Relaxed structures from a DFT study of W at the Σ11 (332)[1-10] symmetric tilt grain boundary in bcc Mo

They can include metastable forms and reference structures, such as a clean host or a free molecule. Learned potentials proposed many of the starting structures, and made any amorphous part.

A periodic cell (Mo151W), relaxed in r2SCAN with the first 24 atoms held:
152
Lattice="8.9117 5.225 0 -8.9117 5.225 0 0 0 25.9668" pbc="T T T"
Mo 0 1.098 0.653
Mo -4.456 6.323 0.653
Mo 0 6.323 0.653
Mo 4.456 6.323 0.653
Mo -6.684 4.911 0.96
Mo -2.228 4.911 0.96
Mo 2.228 4.911 0.96
Mo 6.684 4.911 0.96
Mo -4.456 3.46 1.868
Mo 0 3.46 1.868
Mo 4.456 3.46 1.868
Mo 0 8.685 1.868
Mo 0 0.848 24.099
Mo -4.456 6.073 24.099
Mo 0 6.073 24.099
Mo 4.456 6.073 24.099
Mo -2.228 2.299 25.007
Mo 2.228 2.299 25.007
Mo -2.228 7.524 25.007
Mo 2.228 7.524 25.007
Mo -4.456 3.711 25.314
Mo 0 3.711 25.314
Mo 4.456 3.711 25.314
Mo 0 8.936 25.314
Mo -2.228 2.031 2.454
Mo 2.227 2.031 2.454
Mo -2.228 7.256 2.454
Mo 2.228 7.256 2.454
Mo 0.001 0.587 3.149
Mo -4.455 5.812 3.149
Mo 0.001 5.812 3.149
Mo 4.457 5.812 3.149
Mo -6.683 4.403 3.784
Mo -2.227 4.404 3.784
Mo 2.228 4.404 3.784
Mo 6.684 4.404 3.784
Mo -4.455 2.972 4.493
Mo 0.001 2.972 4.493
Mo 4.456 2.972 4.494
Mo 0.001 8.197 4.494
Mo -2.225 1.55 5.141
Mo 2.231 1.549 5.141
Mo -2.225 6.774 5.141
Mo 2.231 6.774 5.141
Mo 0.002 0.119 5.819
Mo -4.454 5.345 5.819
Mo 0.002 5.345 5.819
Mo 4.458 5.345 5.819
Mo -6.681 3.919 6.491
Mo -2.225 3.919 6.491
Mo 2.232 3.919 6.491
Mo -2.225 9.144 6.491
Mo 0.005 2.494 7.164
Mo -4.45 7.718 7.164
Mo 0.005 7.719 7.164
Mo 4.461 7.719 7.164
Mo -6.679 6.29 7.841
Mo -2.224 6.29 7.842
Mo 2.231 6.29 7.841
Mo 6.688 6.289 7.842
Mo -4.449 4.866 8.489
Mo 0.006 4.866 8.489
Mo 4.463 4.866 8.488
Mo 0.005 10.091 8.488
Mo -2.222 3.436 9.198
Mo 2.235 3.436 9.197
Mo -2.222 8.659 9.201
Mo 2.234 8.661 9.197
Mo 0.006 2.026 9.834
Mo -4.448 7.251 9.836
Mo 0.004 7.251 9.835
Mo 4.461 7.251 9.834
Mo -6.679 5.808 10.524
Mo -2.221 5.81 10.535
Mo 2.237 5.809 10.524
Mo 6.691 5.806 10.53
Mo -4.449 4.38 11.114
Mo 0.008 4.38 11.114
Mo 4.466 4.38 11.117
Mo 0.005 9.604 11.116
Mo -2.224 2.93 12.017
Mo 2.229 2.934 12.016
W -2.224 8.16 12.028
Mo 2.235 8.159 12.015
Mo 0.007 1.519 12.332
Mo -4.466 6.736 12.334
Mo 0.02 6.736 12.334
Mo 4.459 6.744 12.332
Mo -4.456 4.123 13.636
Mo -0.006 4.123 13.636
Mo 4.454 4.12 13.632
Mo -0.003 9.345 13.631
Mo -6.686 5.534 13.941
Mo -2.229 5.545 13.939
Mo 2.228 5.534 13.941
Mo 6.683 5.524 13.926
Mo -0.003 1.76 14.854
Mo -4.457 6.985 14.855
Mo -0.006 6.985 14.855
Mo 4.452 6.985 14.854
Mo -2.231 3.189 15.436
Mo 2.225 3.189 15.436
Mo -2.23 8.415 15.437
Mo 2.226 8.414 15.436
Mo -4.457 4.635 16.131
Mo -0.002 4.635 16.131
Mo 4.454 4.636 16.131
Mo -0.002 9.861 16.131
Mo -6.687 6.045 16.767
Mo -2.231 6.044 16.769
Mo 2.224 6.045 16.767
Mo 6.68 6.044 16.766
Mo -0.001 2.251 17.476
Mo -4.457 7.476 17.476
Mo -0.001 7.476 17.477
Mo 4.455 7.476 17.476
Mo -2.23 3.674 18.125
Mo 2.225 3.674 18.124
Mo -2.23 8.899 18.125
Mo 2.226 8.899 18.124
Mo -4.457 5.103 18.802
Mo -0.002 5.103 18.802
Mo 4.454 5.103 18.801
Mo -0.002 10.328 18.801
Mo 2.226 1.304 19.475
Mo -2.23 6.53 19.475
Mo 2.226 6.529 19.475
Mo 6.682 6.529 19.475
Mo -4.458 2.731 20.148
Mo -0.002 2.731 20.148
Mo 4.454 2.731 20.148
Mo -0.002 7.956 20.148
Mo -6.685 4.16 20.824
Mo -2.229 4.16 20.825
Mo 2.227 4.16 20.824
Mo 6.683 4.16 20.825
Mo -0.002 0.358 21.473
Mo -4.458 5.583 21.474
Mo -0.002 5.583 21.474
Mo 4.454 5.583 21.474
Mo -2.228 1.789 22.182
Mo 2.228 1.789 22.182
Mo -2.228 7.014 22.182
Mo 2.228 7.014 22.182
Mo -4.457 3.198 22.818
Mo -0.001 3.198 22.818
Mo 4.454 3.198 22.818
Mo -0.001 8.423 22.818
Mo -6.685 4.644 23.513
Mo -2.229 4.644 23.513
Mo 2.227 4.644 23.513
Mo 6.683 4.644 23.513

A slab (Mo151W), relaxed in r2SCAN with the first 24 atoms held:
152
Lattice="8.9117 5.225 0 -8.9117 5.225 0 0 0 37.54" pbc="T T F"
Mo -0.002 0.821 16.909
Mo -4.458 6.046 16.909
Mo -0.002 6.046 16.909
Mo 4.454 6.046 16.909
Mo -2.23 2.281 17.808
Mo 2.226 2.281 17.808
Mo -2.23 7.506 17.808
Mo 2.226 7.506 17.808
Mo -4.458 3.699 18.123
Mo -0.002 3.699 18.123
Mo 4.454 3.699 18.123
Mo -0.002 8.924 18.123
Mo -0.002 1.111 19.419
Mo -4.458 6.336 19.419
Mo -0.002 6.336 19.419
Mo 4.454 6.336 19.419
Mo -6.686 4.928 19.713
Mo -2.23 4.928 19.713
Mo 2.226 4.928 19.713
Mo 6.682 4.928 19.713
Mo -4.458 3.476 20.641
Mo -0.002 3.476 20.641
Mo 4.454 3.476 20.641
Mo -0.002 8.701 20.641
Mo -4.458 4.199 6.487
Mo -0.002 4.199 6.487
Mo 4.453 4.199 6.487
Mo -0.002 9.424 6.487
Mo -6.687 5.54 7.046
Mo -2.231 5.54 7.046
Mo 2.225 5.54 7.046
Mo 6.681 5.54 7.046
Mo -0.002 1.807 7.62
Mo -4.458 7.032 7.62
Mo -0.002 7.032 7.62
Mo 4.454 7.032 7.62
Mo -2.228 3.154 8.18
Mo 2.228 3.154 8.18
Mo -2.228 8.379 8.18
Mo 2.228 8.379 8.18
Mo -4.457 4.621 8.91
Mo -0.001 4.621 8.91
Mo 4.455 4.621 8.91
Mo -0.001 9.846 8.91
Mo -6.685 6.01 9.569
Mo -2.229 6.01 9.569
Mo 2.227 6.01 9.569
Mo 6.682 6.01 9.569
Mo 0 2.244 10.252
Mo -4.456 7.468 10.252
Mo 0 7.468 10.252
Mo 4.455 7.468 10.252
Mo -2.231 3.654 10.927
Mo 2.225 3.654 10.927
Mo -2.231 8.879 10.927
Mo 2.225 8.879 10.927
Mo -4.457 5.084 11.63
Mo -0.001 5.084 11.63
Mo 4.455 5.084 11.63
Mo -0.001 10.309 11.63
Mo -6.686 6.515 12.287
Mo -2.231 6.516 12.287
Mo 2.225 6.516 12.287
Mo 6.681 6.515 12.287
Mo -4.459 2.719 12.956
Mo -0.003 2.719 12.956
Mo 4.453 2.719 12.956
Mo -0.003 7.944 12.956
Mo -6.686 4.138 13.64
Mo -2.23 4.138 13.64
Mo 2.226 4.138 13.64
Mo 6.682 4.138 13.64
Mo -0.003 0.335 14.276
Mo -4.459 5.56 14.276
Mo -0.003 5.56 14.276
Mo 4.453 5.56 14.276
Mo -2.23 1.765 14.979
Mo 2.225 1.765 14.979
Mo -2.23 6.99 14.979
Mo 2.225 6.99 14.979
Mo -4.459 3.173 15.62
Mo -0.003 3.173 15.62
Mo 4.453 3.173 15.62
Mo -0.003 8.398 15.62
Mo -6.687 4.621 16.31
Mo -2.231 4.621 16.31
Mo 2.225 4.621 16.31
Mo 6.681 4.621 16.31
Mo -2.231 2.046 21.228
Mo 2.224 2.046 21.228
Mo -2.231 7.27 21.228
Mo 2.225 7.271 21.228
Mo -0.003 0.598 21.921
Mo -4.459 5.823 21.92
Mo -0.003 5.823 21.921
Mo 4.452 5.824 21.921
Mo -6.686 4.416 22.561
Mo -2.23 4.416 22.561
Mo 2.225 4.416 22.561
Mo 6.681 4.416 22.561
Mo -4.459 2.985 23.266
Mo -0.003 2.986 23.266
Mo 4.453 2.986 23.263
Mo -0.003 8.211 23.266
Mo -2.23 1.564 23.899
Mo 2.226 1.564 23.899
Mo -2.231 6.789 23.899
Mo 2.226 6.789 23.899
Mo -0.002 0.145 24.584
Mo -4.459 5.369 24.582
Mo -0.004 5.37 24.584
Mo 4.453 5.368 24.584
Mo -6.687 3.94 25.253
Mo -2.23 3.94 25.254
Mo 2.224 3.941 25.253
Mo 6.682 3.941 25.254
Mo -0.002 2.508 25.911
Mo -4.457 7.733 25.912
Mo -0.001 7.733 25.911
Mo 4.455 7.732 25.911
Mo -6.687 6.303 26.614
Mo -2.231 6.303 26.613
Mo 2.225 6.304 26.614
Mo 6.681 6.304 26.614
Mo -4.457 4.89 27.284
Mo -0.001 4.894 27.29
Mo 4.455 4.892 27.292
Mo 0 10.119 27.29
Mo -2.23 3.433 27.973
Mo 2.224 3.437 27.969
Mo -2.228 8.662 27.969
Mo 2.226 8.658 27.973
Mo -0.002 2.047 28.633
W -4.457 7.268 28.622
Mo -0.001 7.272 28.633
Mo 4.455 7.27 28.63
Mo -6.683 5.805 29.358
Mo -2.23 5.805 29.358
Mo 2.226 5.804 29.364
Mo 6.685 5.804 29.364
Mo -4.458 4.461 29.921
Mo -0.002 4.458 29.923
Mo 4.454 4.451 29.921
Mo -0.003 9.683 29.922
Mo -2.233 2.967 30.497
Mo 2.233 2.961 30.493
Mo -2.239 8.186 30.493
Mo 2.226 8.192 30.497
Mo -0.001 1.626 31.055
Mo -4.458 6.84 31.078
Mo -0.005 6.851 31.055
Mo 4.453 6.857 31.053

A slab (Mo151W), relaxed in r2SCAN with the first 24 atoms held:
152
Lattice="8.9117 5.225 0 -8.9117 5.225 0 0 0 37.54" pbc="T T F"
Mo -0.002 0.821 16.909
Mo -4.458 6.046 16.909
Mo -0.002 6.046 16.909
Mo 4.454 6.046 16.909
Mo -2.23 2.281 17.808
Mo 2.226 2.281 17.808
Mo -2.23 7.506 17.808
Mo 2.226 7.506 17.808
Mo -4.458 3.699 18.123
Mo -0.002 3.699 18.123
Mo 4.454 3.699 18.123
Mo -0.002 8.924 18.123
Mo -0.002 1.111 19.419
Mo -4.458 6.336 19.419
Mo -0.002 6.336 19.419
Mo 4.454 6.336 19.419
Mo -6.686 4.928 19.713
Mo -2.23 4.928 19.713
Mo 2.226 4.928 19.713
Mo 6.682 4.928 19.713
Mo -4.458 3.476 20.641
Mo -0.002 3.476 20.641
Mo 4.454 3.476 20.641
Mo -0.002 8.701 20.641
Mo -4.458 4.198 6.486
Mo -0.002 4.198 6.486
Mo 4.453 4.198 6.486
Mo -0.003 9.423 6.486
Mo -6.687 5.539 7.045
Mo -2.231 5.539 7.045
Mo 2.225 5.539 7.045
Mo 6.681 5.539 7.045
Mo -0.002 1.806 7.62
Mo -4.458 7.031 7.62
Mo -0.002 7.031 7.62
Mo 4.454 7.031 7.62
Mo -2.228 3.153 8.179
Mo 2.228 3.153 8.179
Mo -2.228 8.378 8.179
Mo 2.228 8.378 8.179
Mo -4.457 4.62 8.909
Mo -0.001 4.62 8.909
Mo 4.455 4.62 8.909
Mo -0.001 9.845 8.909
Mo -6.685 6.009 9.569
Mo -2.229 6.009 9.569
Mo 2.226 6.009 9.569
Mo 6.682 6.009 9.569
Mo 0 2.243 10.251
Mo -4.456 7.468 10.251
Mo 0 7.468 10.251
Mo 4.455 7.468 10.251
Mo -2.231 3.653 10.927
Mo 2.225 3.653 10.927
Mo -2.231 8.878 10.927
Mo 2.225 8.878 10.927
Mo -4.457 5.083 11.629
Mo -0.001 5.083 11.629
Mo 4.455 5.083 11.629
Mo -0.001 10.308 11.629
Mo -6.686 6.515 12.286
Mo -2.231 6.515 12.286
Mo 2.225 6.515 12.286
Mo 6.681 6.515 12.286
Mo -4.459 2.719 12.955
Mo -0.003 2.719 12.955
Mo 4.453 2.719 12.955
Mo -0.003 7.944 12.955
Mo -6.686 4.138 13.64
Mo -2.23 4.138 13.64
Mo 2.226 4.138 13.64
Mo 6.682 4.138 13.64
Mo -0.003 0.335 14.275
Mo -4.459 5.56 14.275
Mo -0.003 5.56 14.275
Mo 4.453 5.56 14.275
Mo -2.23 1.765 14.979
Mo 2.225 1.765 14.979
Mo -2.23 6.99 14.979
Mo 2.225 6.99 14.979
Mo -4.459 3.173 15.619
Mo -0.003 3.173 15.619
Mo 4.453 3.173 15.619
Mo -0.003 8.398 15.619
Mo -6.687 4.621 16.31
Mo -2.231 4.621 16.31
Mo 2.225 4.621 16.31
Mo 6.681 4.621 16.31
Mo -2.231 2.046 21.228
Mo 2.225 2.046 21.228
Mo -2.231 7.271 21.228
Mo 2.225 7.271 21.228
Mo -0.003 0.598 21.921
Mo -4.459 5.823 21.921
Mo -0.003 5.823 21.921
Mo 4.453 5.823 21.921
Mo -6.686 4.416 22.561
Mo -2.23 4.416 22.561
Mo 2.226 4.416 22.561
Mo 6.681 4.416 22.559
Mo -4.459 2.986 23.266
Mo -0.003 2.986 23.266
Mo 4.453 2.986 23.266
Mo -0.003 8.211 23.266
Mo -2.23 1.564 23.899
Mo 2.227 1.565 23.899
Mo -2.23 6.789 23.897
Mo 2.225 6.79 23.899
Mo -0.002 0.145 24.583
Mo -4.459 5.369 24.584
Mo -0.003 5.369 24.584
Mo 4.452 5.37 24.583
Mo -6.686 3.941 25.254
Mo -2.231 3.939 25.254
Mo 2.225 3.941 25.255
Mo 6.681 3.941 25.254
Mo -0.001 2.509 25.911
Mo -4.457 7.734 25.912
Mo -0.002 7.734 25.912
Mo 4.454 7.734 25.911
Mo -6.686 6.304 26.613
Mo -2.231 6.303 26.612
Mo 2.224 6.304 26.613
Mo 6.681 6.303 26.614
Mo -4.457 4.892 27.29
Mo 0 4.892 27.29
Mo 4.454 4.894 27.288
Mo 0.001 10.119 27.288
Mo -2.23 3.436 27.972
Mo 2.226 3.435 27.973
W -2.229 8.662 27.967
Mo 2.227 8.66 27.973
Mo -0.001 2.047 28.632
Mo -4.457 7.27 28.632
Mo -0.001 7.27 28.632
Mo 4.454 7.272 28.633
Mo -6.685 5.804 29.364
Mo -2.228 5.807 29.363
Mo 2.229 5.803 29.364
Mo 6.683 5.807 29.359
Mo -4.458 4.458 29.923
Mo -0.003 4.457 29.923
Mo 4.456 4.456 29.919
Mo -0.005 9.681 29.919
Mo -2.231 2.97 30.497
Mo 2.224 2.967 30.497
Mo -2.231 8.189 30.506
Mo 2.226 8.192 30.497
Mo -0.002 1.624 31.055
Mo -4.461 6.847 31.058
Mo -0.001 6.847 31.057
Mo 4.452 6.849 31.055

A slab (Mo151W), relaxed in r2SCAN with the first 24 atoms held:
152
Lattice="8.9117 5.225 0 -8.9117 5.225 0 0 0 37.54" pbc="T T F"
Mo -0.002 0.821 16.909
Mo -4.458 6.046 16.909
Mo -0.002 6.046 16.909
Mo 4.454 6.046 16.909
Mo -2.23 2.281 17.808
Mo 2.226 2.281 17.808
Mo -2.23 7.506 17.808
Mo 2.226 7.506 17.808
Mo -4.458 3.699 18.123
Mo -0.002 3.699 18.123
Mo 4.454 3.699 18.123
Mo -0.002 8.924 18.123
Mo -0.002 1.111 19.419
Mo -4.458 6.336 19.419
Mo -0.002 6.336 19.419
Mo 4.454 6.336 19.419
Mo -6.686 4.928 19.713
Mo -2.23 4.928 19.713
Mo 2.226 4.928 19.713
Mo 6.682 4.928 19.713
Mo -4.458 3.476 20.641
Mo -0.002 3.476 20.641
Mo 4.454 3.476 20.641
Mo -0.002 8.701 20.641
Mo -4.458 4.198 6.486
Mo -0.002 4.198 6.486
Mo 4.453 4.198 6.486
Mo -0.003 9.423 6.486
Mo -6.687 5.539 7.046
Mo -2.231 5.539 7.046
Mo 2.225 5.539 7.046
Mo 6.681 5.539 7.046
Mo -0.002 1.806 7.62
Mo -4.458 7.031 7.62
Mo -0.002 7.031 7.62
Mo 4.454 7.031 7.62
Mo -2.228 3.154 8.179
Mo 2.228 3.154 8.18
Mo -2.228 8.379 8.179
Mo 2.228 8.379 8.179
Mo -4.457 4.621 8.909
Mo -0.001 4.621 8.909
Mo 4.455 4.621 8.909
Mo -0.001 9.846 8.909
Mo -6.685 6.009 9.569
Mo -2.229 6.009 9.569
Mo 2.226 6.009 9.569
Mo 6.682 6.009 9.569
Mo 0 2.243 10.251
Mo -4.456 7.468 10.251
Mo 0 7.468 10.251
Mo 4.455 7.468 10.251
Mo -2.231 3.653 10.927
Mo 2.225 3.653 10.927
Mo -2.231 8.878 10.927
Mo 2.225 8.878 10.927
Mo -4.457 5.083 11.63
Mo -0.001 5.083 11.63
Mo 4.455 5.083 11.63
Mo -0.001 10.308 11.63
Mo -6.686 6.515 12.287
Mo -2.231 6.515 12.287
Mo 2.225 6.515 12.287
Mo 6.681 6.515 12.287
Mo -4.459 2.719 12.956
Mo -0.003 2.719 12.956
Mo 4.453 2.719 12.956
Mo -0.003 7.944 12.956
Mo -6.686 4.138 13.64
Mo -2.23 4.138 13.64
Mo 2.226 4.138 13.64
Mo 6.682 4.138 13.64
Mo -0.003 0.335 14.275
Mo -4.459 5.56 14.275
Mo -0.003 5.56 14.275
Mo 4.453 5.56 14.275
Mo -2.23 1.765 14.979
Mo 2.225 1.765 14.979
Mo -2.23 6.99 14.979
Mo 2.225 6.99 14.979
Mo -4.459 3.173 15.62
Mo -0.003 3.173 15.619
Mo 4.453 3.173 15.619
Mo -0.003 8.398 15.619
Mo -6.687 4.621 16.31
Mo -2.231 4.621 16.31
Mo 2.225 4.621 16.31
Mo 6.681 4.621 16.31
Mo -2.231 2.046 21.228
Mo 2.225 2.046 21.228
Mo -2.231 7.271 21.227
Mo 2.225 7.27 21.228
Mo -0.003 0.598 21.921
Mo -4.459 5.823 21.921
Mo -0.003 5.823 21.921
Mo 4.452 5.823 21.921
Mo -6.686 4.415 22.561
Mo -2.231 4.416 22.561
Mo 2.225 4.415 22.561
Mo 6.681 4.416 22.561
Mo -4.459 2.985 23.266
Mo -0.003 2.985 23.266
Mo 4.453 2.985 23.266
Mo -0.004 8.21 23.265
Mo -2.23 1.563 23.899
Mo 2.226 1.564 23.899
Mo -2.23 6.789 23.899
Mo 2.226 6.789 23.899
Mo -0.003 0.144 24.584
Mo -4.459 5.369 24.584
Mo -0.003 5.369 24.584
Mo 4.452 5.369 24.584
Mo -6.686 3.94 25.255
Mo -2.231 3.94 25.253
Mo 2.224 3.94 25.255
Mo 6.681 3.941 25.254
Mo -0.001 2.507 25.911
Mo -4.458 7.734 25.91
Mo -0.001 7.734 25.909
Mo 4.454 7.733 25.911
Mo -6.687 6.303 26.614
Mo -2.231 6.304 26.61
Mo 2.225 6.303 26.614
Mo 6.681 6.303 26.613
Mo -4.457 4.893 27.289
Mo -0.001 4.893 27.289
Mo 4.455 4.893 27.29
Mo -0.001 10.117 27.291
Mo -2.23 3.437 27.97
Mo 2.227 3.433 27.973
Mo -2.23 8.66 27.972
Mo 2.225 8.658 27.973
Mo -0.001 2.045 28.631
Mo -4.454 7.269 28.628
Mo -0.004 7.269 28.628
Mo 4.454 7.27 28.632
Mo -6.685 5.804 29.363
W -2.229 5.809 29.354
Mo 2.228 5.805 29.363
Mo 6.683 5.808 29.363
Mo -4.462 4.45 29.923
Mo 0.002 4.45 29.923
Mo 4.452 4.456 29.921
Mo -0.001 9.681 29.921
Mo -2.231 2.975 30.497
Mo 2.229 2.961 30.497
Mo -2.231 8.2 30.505
Mo 2.22 8.186 30.497
Mo -0.005 1.621 31.054
Mo -4.438 6.837 31.052
Mo -0.024 6.837 31.051
Mo 4.454 6.846 31.054
